Relaxed structures: Cmcm SrSn(010) on Fm-3m Au(111)

4 cells of SrSn(010) on 13 of Au(111), with [102] along [3-41]; the film is strained by +3.4% and +0.9% in the plane and −0.7% along its normal. The learned potential PET-MAD placed the film on the substrate, for up to three pairs of terminations. DFT then relaxed up to 6 Å on each side of the interface, with the rest of the substrate held and the rest of the film rigid, and the same atoms of each slab alone.

The interface (65 Au, 16 Sn and 16 Sr atoms), relaxed in r2SCAN+rVV10:
97
Lattice="-2.9074 10.0714 0 -7.2684 -7.5535 0 0 0 34.56" pbc="T T F"
Au -7.267 -5.878 6.726
Au -5.813 -3.36 6.726
Au -7.267 -0.842 6.726
Au -4.359 -0.842 6.726
Au -1.452 -0.842 6.726
Au -8.721 1.676 6.726
Au -5.813 1.676 6.726
Au -2.906 1.676 6.726
Au -7.267 4.194 6.726
Au -4.359 4.194 6.726
Au -1.452 4.194 6.726
Au -5.813 6.711 6.726
Au -2.906 6.711 6.726
Au -5.814 -5.04 9.154
Au -7.268 -2.522 9.154
Au -4.361 -2.522 9.154
Au -8.722 -0.004 9.154
Au -5.814 -0.004 9.154
Au -2.907 -0.004 9.154
Au -7.268 2.514 9.154
Au -4.361 2.514 9.154
Au -1.454 2.514 9.154
Au -5.814 5.032 9.154
Au -2.907 5.032 9.154
Au -4.361 7.549 9.154
Au -2.907 10.067 9.154
Au -7.268 -4.196 11.525
Au -4.361 -4.196 11.525
Au -8.722 -1.679 11.525
Au -5.815 -1.679 11.525
Au -2.907 -1.679 11.525
Au -7.268 0.839 11.525
Au -4.361 0.839 11.525
Au -1.454 0.839 11.525
Au -8.722 3.357 11.525
Au -5.815 3.357 11.525
Au -2.907 3.357 11.525
Au -4.361 5.875 11.525
Au -2.907 8.393 11.525
Au -7.28 -5.839 13.83
Au -7.336 -0.858 13.846
Au -5.755 -3.322 13.901
Au -1.508 -0.851 13.869
Au -4.356 -0.832 13.894
Au -8.627 1.668 13.943
Au -5.802 1.723 13.89
Au -2.888 1.704 13.917
Au -7.256 4.178 13.873
Au -4.366 4.238 13.858
Au -1.425 4.159 13.857
Au -2.917 6.83 13.929
Au -5.807 6.736 13.954
Au -0.036 0.046 16.039
Au -5.91 0.014 16.107
Au -2.824 5.084 16.086
Au -5.812 -5.083 16.177
Au -7.27 -2.518 16.254
Au -2.912 0.101 16.321
Au -4.351 2.61 16.277
Au -5.852 5.058 16.296
Au -4.366 -2.452 16.482
Au -4.376 7.603 16.605
Au -8.732 -0.003 16.691
Au -7.303 2.51 16.705
Au -1.426 2.571 16.797
Sr -4.949 0.733 18.811
Sr -3.887 5.051 18.822
Sr -6.129 -3.739 18.865
Sr -2.793 9.536 18.876
Sn -3.005 -2.158 19.242
Sn -8.023 -0.857 19.432
Sn -6.999 3.48 19.45
Sn -1.905 2.282 19.556
Sn -2.439 -0.017 21.341
Sn -6.414 5.761 21.311
Sn -7.537 1.313 21.415
Sn -1.358 4.5 21.41
Sr -6.605 -5.918 21.991
Sr -5.525 -1.504 21.957
Sr -4.448 2.885 21.972
Sr -3.345 7.285 21.98
Sr -2.44 0.055 24.739
Sr -7.528 1.314 24.739
Sr -1.35 4.461 24.739
Sr -6.438 5.72 24.739
Sn -6.617 -5.919 25.433
Sn -5.526 -1.513 25.433
Sn -4.436 2.894 25.433
Sn -3.346 7.3 25.433
Sn -6.066 -3.718 27.388
Sn -4.976 0.688 27.388
Sn -3.886 5.095 27.388
Sn -2.796 9.501 27.388
Sr -2.978 -2.148 27.858
Sr -8.066 -0.89 27.858
Sr -1.888 2.258 27.858
Sr -6.976 3.517 27.858

The strained slab of Cmcm SrSn(010) alone (16 Sn and 16 Sr atoms), relaxed in r2SCAN+rVV10:
32
Lattice="-2.9074 10.0714 0 -7.2684 -7.5535 0 0 0 22.4" pbc="T T F"
Sr -6.059 -3.721 6.676
Sr -4.968 0.685 6.676
Sr -3.878 5.092 6.676
Sr -2.788 9.498 6.676
Sn -2.969 -2.147 7.19
Sn -8.057 -0.888 7.19
Sn -1.879 2.259 7.19
Sn -6.967 3.518 7.19
Sn -2.427 0.056 9.126
Sn -7.515 1.315 9.126
Sn -1.337 4.463 9.126
Sn -6.425 5.722 9.126
Sr -6.606 -5.924 9.833
Sr -5.516 -1.518 9.833
Sr -4.425 2.888 9.833
Sr -3.335 7.294 9.833
Sr -2.429 0.051 12.556
Sr -7.517 1.31 12.556
Sr -1.339 4.457 12.556
Sr -6.427 5.716 12.556
Sn -6.606 -5.923 13.251
Sn -5.515 -1.517 13.251
Sn -4.425 2.889 13.251
Sn -3.335 7.296 13.251
Sn -6.055 -3.722 15.206
Sn -4.965 0.684 15.206
Sn -3.875 5.09 15.206
Sn -2.785 9.496 15.206
Sr -2.967 -2.153 15.676
Sr -8.055 -0.894 15.676
Sr -1.877 2.253 15.676
Sr -6.965 3.512 15.676
